Relaxed surfaces of IrCuNi6 (P-6m2)

Miller indices refer to the conventional cell with roughly a = 5.0 Å, c = 4.1 Å. A slab's termination, or an adsorbate's site, needn't be the most stable one. Unless it was free, the lattice is the bulk crystal's, which may come from another functional.

A (10-10) slab (3 Cu, 3 Ir and 18 Ni atoms, net moment 15.2 μB), relaxed in r2SCAN with the first 8 atoms held:
24
Lattice="4.1074 0 0 0 5.019 0 0 0 25.9313" pbc="T T F"
Ni 2.054 1.269 11.507
Ni 2.054 3.75 11.507
Ir 0 0 12.239
Ni 0 2.509 12.215
Ni 2.054 0 13.705
Cu 2.054 2.509 13.688
Ni 0 1.234 14.425
Ni 0 3.785 14.425
Ni 2.054 1.266 7.311
Ni 2.054 3.753 7.311
Ir 0 2.509 7.845
Ni 0 0 7.87
Cu 2.054 0 9.39
Ni 2.054 2.509 9.397
Ni 0 1.284 10.056
Ni 0 3.735 10.056
Ni 2.054 1.231 15.855
Ni 2.054 3.788 15.855
Ni 0 0 16.579
Ir 0 2.509 16.585
Ni 2.054 2.509 18.039
Cu 2.054 0 18.15
Ni 0 1.24 18.675
Ni 0 3.779 18.675

A (0001) slab (3 Cu, 3 Ir and 18 Ni atoms, net moment 15.6 μB), relaxed in r2SCAN with the first 8 atoms held:
24
Lattice="5.019 0 0 -2.5095 4.3465 0 0 0 24.5885" pbc="T T F"
Ni 1.234 0.712 11.267
Ni 3.785 0.712 11.267
Ir 0 2.898 11.267
Ni 2.509 2.922 11.267
Ni 0 1.432 13.321
Cu 2.509 1.449 13.321
Ni -1.269 3.631 13.321
Ni 1.269 3.631 13.321
Ni 1.255 0.724 7.169
Ni 3.764 0.724 7.169
Ir 0 2.898 7.201
Ni 2.509 2.898 7.169
Ni 0 1.426 9.201
Cu 2.509 1.449 9.237
Ni -1.275 3.634 9.201
Ni 1.275 3.634 9.201
Ni 1.235 0.713 15.378
Ni 3.784 0.713 15.378
Ir 0 2.898 15.382
Ni 2.509 2.921 15.378
Ni 0 1.435 17.397
Cu 2.509 1.449 17.444
Ni -1.267 3.629 17.397
Ni 1.267 3.629 17.397

A (20-21) slab (6 Cu, 6 Ir and 36 Ni atoms, net moment 31.3 μB), relaxed in r2SCAN with the first 16 atoms held:
48
Lattice="5.019 0 0 2.5095 9.2938 0 0 0 24.2812" pbc="T T F"
Ni 1.276 1.931 11.034
Ni 3.743 1.931 11.034
Ir 2.509 6.583 11.023
Ni 5.019 6.595 11.002
Cu 5.019 4.091 11.343
Ni 3.779 8.741 11.336
Ni 6.259 8.741 11.336
Ni 2.509 4.083 11.358
Ni 2.509 0.931 12.923
Ir 5.019 0.92 12.944
Ni 3.743 5.561 12.955
Ni 6.295 5.561 12.955
Ni 1.269 3.078 13.257
Ni 3.75 3.078 13.257
Ni 2.509 7.713 13.279
Cu 5.019 7.721 13.264
Ni 2.509 8.643 7.246
Ir 5.019 8.597 7.212
Ni 1.23 4.019 7.258
Ni 3.789 4.019 7.258
Cu 2.509 6.155 7.438
Ni 1.247 1.44 7.521
Ni 3.772 1.44 7.521
Ni 5.019 6.097 7.551
Ir 2.509 2.94 9.068
Ni 5.019 2.951 9.092
Ni 3.775 7.588 9.097
Ni 6.262 7.588 9.097
Ni 2.509 0.45 9.424
Ni 3.777 5.112 9.414
Ni 6.261 5.112 9.414
Cu 5.019 0.468 9.458
Ni 2.509 4.584 14.845
Ir 5.019 4.548 14.874
Ni 3.749 9.196 14.889
Ni 6.289 9.196 14.889
Cu 2.509 2.073 15.178
Ni 5.019 2.067 15.217
Ni 3.742 6.718 15.193
Ni 6.296 6.718 15.193
Ni 1.273 3.53 16.769
Ni 3.746 3.53 16.769
Ni 2.509 8.223 16.758
Ir 5.019 8.189 16.803
Ni 1.239 1.026 17.021
Ni 3.78 1.026 17.021
Ni 5.019 5.679 17.042
Cu 2.509 5.692 17.105

A (30-31) slab (8 Cu, 8 Ir and 48 Ni atoms, net moment 41.6 μB), relaxed in r2SCAN with the first 24 atoms held:
64
Lattice="5.019 0 0 2.5095 13.0663 0 0 0 24.6063" pbc="T T F"
Ni 1.276 2.665 10.61
Ni 3.743 2.665 10.61
Ni 2.509 4.841 10.615
Cu 5.019 4.846 10.599
Ni 1.269 0.253 11.274
Ni 3.75 0.253 11.274
Ir 2.509 11.138 11.282
Ni 5.019 11.146 11.259
Ni 1.276 6.538 11.976
Ni 3.743 6.538 11.976
Ni 2.509 8.714 11.981
Cu 5.019 8.72 11.965
Ir 5.019 1.946 12.648
Ni 2.509 1.954 12.625
Ni 1.269 4.126 12.64
Ni 3.75 4.126 12.64
Ni 3.743 10.411 13.343
Ni 6.295 10.411 13.343
Ni 2.509 12.588 13.347
Cu 5.019 12.593 13.331
Ni 2.509 5.827 13.992
Ir 5.019 5.819 14.015
Ni 3.75 8 14.007
Ni 6.288 8 14.007
Ir 5.019 12.537 7.225
Ni 1.262 1.622 7.328
Ni 3.757 1.622 7.328
Ni 2.509 12.592 7.25
Cu 2.509 10.171 7.797
Ni 3.786 8.043 7.933
Ni 6.252 8.043 7.933
Ni 5.019 10.129 7.922
Ir 2.509 3.416 8.514
Ni 5.019 3.411 8.514
Ni 1.245 5.553 8.561
Ni 3.774 5.553 8.561
Ni 3.771 11.833 9.232
Ni 6.267 11.833 9.232
Ni 2.509 0.943 9.264
Cu 5.019 0.971 9.302
Ir 2.509 7.239 9.885
Ni 5.019 7.258 9.91
Ni 3.775 9.438 9.91
Ni 6.262 9.438 9.91
Ni 1.238 1.226 14.723
Ni 3.781 1.226 14.723
Cu 2.509 3.405 14.687
Ni 5.019 3.409 14.723
Ni 2.509 9.707 15.355
Ir 5.019 9.687 15.363
Ni 3.741 11.891 15.377
Ni 6.296 11.891 15.377
Ni 1.259 5.062 16.042
Ni 3.76 5.062 16.042
Cu 2.509 7.217 16.148
Ni 5.019 7.259 16.076
Ni 5.019 0.542 16.716
Ni 1.237 2.649 16.668
Ni 3.782 2.649 16.668
Ir 2.509 0.514 16.759
Ni 3.736 9.03 17.34
Ni 6.301 9.03 17.34
Cu 2.509 11.197 17.433
Ni 5.019 11.152 17.352
